Relaxed crystal structures

Rb6AlSb3 (P21/m), relaxed in r2SCAN:
{"group": "P2_1/m", "cell": {"a": 10.707, "b": 6.268, "c": 12.431, "beta": 100.75}, "sites": [["Rb", "2e", 0.0412, 0.25, 0.0764], ["Rb", "2e", 0.0548, 0.25, 0.4552], ["Rb", "2e", 0.3653, 0.25, 0.9787], ["Rb", "2e", 0.3798, 0.25, 0.3268], ["Rb", "2e", 0.4083, 0.25, 0.6321], ["Rb", "2e", 0.7534, 0.25, 0.2195], ["Al", "2e", 0.822, 0.25, 0.72], ["Sb", "2e", 0.0698, 0.25, 0.772], ["Sb", "2e", 0.6791, 0.25, 0.8754], ["Sb", "2e", 0.7123, 0.25, 0.5126]]}

Na2Sb4O7 (C2/c), relaxed in r2SCAN:
{"group": "C2/c", "cell": {"a": 11.259, "b": 16.712, "c": 5.688, "beta": 117}, "sites": [["Na", "8f", 0.0801, 0.0931, 0.0731], ["Sb", "8f", 0.1421, 0.2453, 0.682], ["Sb", "8f", 0.214, 0.4318, 0.2758], ["O", "4e", 0, 0.8044, 0.25], ["O", "8f", 0.1357, 0.1357, 0.4932], ["O", "8f", 0.2067, 0.3158, 0.0422], ["O", "8f", 0.1935, 0.0131, 0.8996]]}

Rb3SbSe3 (P213), relaxed in r2SCAN:
{"group": "P2_13", "cell": {"a": 10.238}, "sites": [["Rb", "4a", 0.0754, 0.0754, 0.0754], ["Rb", "4a", 0.3117, 0.3117, 0.3117], ["Rb", "4a", 0.8175, 0.8175, 0.8175], ["Sb", "4a", 0.5269, 0.5269, 0.5269], ["Se", "12b", 0.0042, 0.2128, 0.4001]]}

Rb2Se (Fm-3m), relaxed in r2SCAN:
{"group": "Fm-3m", "cell": {"a": 8.049}, "sites": [["Se", "4a", 0, 0, 0], ["Rb", "8c", 0.25, 0.25, 0.25]]}
